Relaxed crystal structures

HgPt2I6 (P21/c), relaxed in r2SCAN+rVV10:
{"group": "P2_1/c", "cell": {"a": 11.418, "b": 8.477, "c": 7.138, "beta": 105.81}, "sites": [["Hg", "2d", 0.5, 0, 0.5], ["Pt", "4e", 0.1395, 0.1306, 0.0132], ["I", "4e", 0.9906, 0.0788, 0.2245], ["I", "4e", 0.2731, 0.3253, 0.2715], ["I", "4e", 0.3665, 0.8387, 0.2069]]}

PdPt2I6 (P21/c), relaxed in r2SCAN+rVV10:
{"group": "P2_1/c", "cell": {"a": 6.664, "b": 13.265, "c": 6.897, "beta": 103.24}, "sites": [["Pd", "2a", 0, 0, 0], ["Pt", "4e", 0.4616, 0.171, 0.974], ["I", "4e", 0.2133, 0.1446, 0.2124], ["I", "4e", 0.2329, 0.0348, 0.7477], ["I", "4e", 0.6868, 0.3021, 0.213]]}

PbHg2I6 (C2/m), relaxed in r2SCAN+rVV10:
{"group": "C2/m", "cell": {"a": 7.409, "b": 13.741, "c": 7.238, "beta": 104.96}, "sites": [["Pb", "2a", 0, 0, 0], ["Hg", "4g", 0, 0.3539, 0], ["I", "4i", 0.2558, 0, 0.7137], ["I", "8j", 0.2307, 0.3316, 0.7548]]}

Tl2HfI6 (P4/mnc), relaxed in r2SCAN+rVV10:
{"group": "P4/mnc", "cell": {"a": 7.723, "c": 11.778}, "sites": [["Tl", "4d", 0, 0.5, 0.25], ["Hf", "2a", 0, 0, 0], ["I", "4e", 0, 0, 0.2423], ["I", "8h", 0.1908, 0.3121, 0]]}

Tl2HfI6 (P-3), relaxed in r2SCAN+rVV10:
{"group": "P-3", "cell": {"a": 7.945, "c": 6.613}, "sites": [["Tl", "2d", "1/3", "2/3", 0.1409], ["Hf", "1a", 0, 0, 0], ["I", "6g", 0.0975, 0.3301, 0.7539]]}
